Relaxed surfaces of CuMgGaTe3 (Cm)

Miller indices refer to the conventional cell with roughly a = 14.4 Å, b = 4.3 Å, c = 6.2 Å, beta = 115.3°. A slab's termination, or an adsorbate's site, needn't be the most stable one. Unless it was free, the lattice is the bulk crystal's, which may come from another functional.

A (010) slab (5 Cu, 5 Ga, 5 Mg and 15 Te atoms), relaxed in r2SCAN+rVV10:
30
Lattice="6.1741 0 0 -0.0065 13.0229 0 0 0 22.9838" pbc="T T F"
Te 1.702 6.66 6.92
Te 1.427 10.889 6.865
Te 1.751 2.032 7.064
Mg 0.458 4.338 7.7
Ga 0.427 8.71 7.705
Cu 0.425 13.012 7.757
Cu 2.847 6.532 9.238
Mg 2.972 10.943 9.172
Ga 3.115 2.094 9.274
Te 4.396 4.427 9.277
Te 4.71 0.044 9.378
Te 4.569 8.554 9.355
Cu 6.153 0.03 11.492
Te 1.566 2.078 11.492
Mg 6.059 4.365 11.492
Te 1.59 6.594 11.492
Ga 0.002 8.668 11.492
Te 1.395 10.882 11.492
Te 4.71 0.044 13.605
Te 4.569 8.554 13.628
Ga 3.115 2.094 13.71
Te 4.396 4.427 13.707
Cu 2.847 6.532 13.746
Mg 2.972 10.943 13.812
Cu 0.425 13.012 15.227
Mg 0.458 4.338 15.284
Ga 0.427 8.71 15.278
Te 1.751 2.032 15.92
Te 1.702 6.66 16.063
Te 1.427 10.889 16.119

A (51-2) slab (5 Cu, 5 Ga, 5 Mg and 15 Te atoms), relaxed in r2SCAN+rVV10 with the first 6 atoms held:
30
Lattice="7.526 0 0 0.0418 10.6385 0 0 0 23.2325" pbc="T T F"
Te 6.365 6.198 11.51
Te 3.591 2.538 11.552
Mg 6.257 3.439 11.615
Cu 1.292 7.027 11.57
Ga 3.674 10.484 11.633
Te 1.25 9.574 11.722
Te 1.187 9.756 6.861
Te 3.616 2.494 7.063
Te 5.974 6.162 7.213
Cu 3.255 0.115 7.8
Mg 0.99 7.249 7.766
Ga 5.698 3.627 7.887
Te 0.114 2.69 9.316
Cu 2.688 3.427 9.257
Mg 0.177 10.523 9.272
Te 4.939 9.716 9.406
Ga 4.902 7.052 9.486
Te 2.547 5.974 9.6
Te 2.396 6.06 13.672
Te 5.148 9.751 13.709
Te 7.49 2.399 13.874
Ga 2.376 3.369 13.862
Mg 5.06 6.975 13.855
Cu 0.184 10.455 13.899
Mg 3.179 0.19 15.323
Cu 5.92 3.711 15.302
Ga 0.828 7.143 15.438
Te 3.653 2.794 16.029
Te 6.207 6.03 16.205
Te 0.971 9.559 16.205

A (100) slab (2 Cu, 2 Ga, 2 Mg and 6 Te atoms), relaxed in r2SCAN+rVV10 with the first 4 atoms held:
12
Lattice="4.3319 0 0 0 6.1741 0 0 0 25.1934" pbc="T T F"
Mg 0 0.066 11.491
Te 2.166 4.525 11.522
Te 0 1.73 13.703
Cu 2.166 3.08 13.671
Te 2.166 4.689 7.067
Cu 0 5.762 7.751
Te 0 1.653 9.2
Ga 2.166 3.262 9.17
Te 2.166 4.794 15.602
Ga 0 0.164 15.76
Mg 2.166 2.671 17.273
Te 0 1.302 18.157

A (112) slab (5 Cu, 5 Ga, 5 Mg and 15 Te atoms), relaxed in r2SCAN+rVV10 with the first 6 atoms held:
30
Lattice="7.5233 0 0 -0.0365 10.6385 0 0 0 23.2613" pbc="T T F"
Te 5.009 6.266 11.512
Cu 0.038 0.003 11.592
Mg 5.062 3.507 11.648
Te 0.136 2.55 11.713
Ga 2.507 7.005 11.745
Te 2.401 9.697 11.75
Te 5.39 6.249 6.89
Te 2.451 9.804 7.1
Te 0.043 2.753 7.39
Mg 3.05 7.145 7.786
Cu 5.407 3.991 7.923
Ga 0.355 0.255 8.05
Cu 6.104 6.926 9.229
Te 3.766 2.732 9.362
Mg 3.771 10.619 9.408
Ga 1.282 3.547 9.582
Te 1.123 6.21 9.58
Te 6.322 9.542 9.569
Te 6.261 9.77 13.671
Te 3.637 2.575 13.904
Cu 1.149 3.486 13.895
Te 1.331 6.075 13.868
Mg 6.226 7.001 13.922
Ga 3.774 10.508 13.929
Mg 0.488 0.353 15.389
Cu 2.93 7.263 15.399
Ga 5.386 3.727 15.484
Te 2.745 9.687 16.141
Te 0.14 2.906 16.236
Te 4.989 6.12 16.261

A (11-2) slab (5 Cu, 5 Ga, 5 Mg and 15 Te atoms), relaxed in r2SCAN+rVV10 with the first 10 atoms held:
30
Lattice="7.5233 0 0 2.4983 9.377 0 0 0 25.877" pbc="T T F"
Cu 0.038 0.023 11.162
Te 6.412 2.297 11.311
Te 2.438 0.228 12.097
Ga 6.289 7.277 12.125
Te 8.791 7.769 12.725
Mg 2.568 5.335 12.867
Cu 6.314 3.357 13.631
Te 5.165 5.631 13.78
Ga 2.544 1.234 14.594
Te 1.191 3.562 14.566
Te 7.343 3.022 7.099
Te 3.759 1.318 7.6
Ga 1.224 1.039 7.799
Mg 7.452 8.428 8.465
Te 2.624 8.311 8.726
Cu 3.776 6.196 9.308
Ga 7.486 3.865 9.565
Te 6.235 6.262 9.593
Te 2.448 4.348 10.273
Mg 3.837 1.972 10.386
Te 5.056 1.688 15.17
Mg 8.786 8.558 15.446
Te 3.985 8.77 16.07
Cu 5.189 6.409 16.245
Ga 1.368 4.679 17.108
Te 7.512 6.879 17.163
Mg 5.484 3.425 17.298
Cu 0.782 1.137 17.586
Te 3.711 5.299 17.994
Te 7.702 3.096 18.851
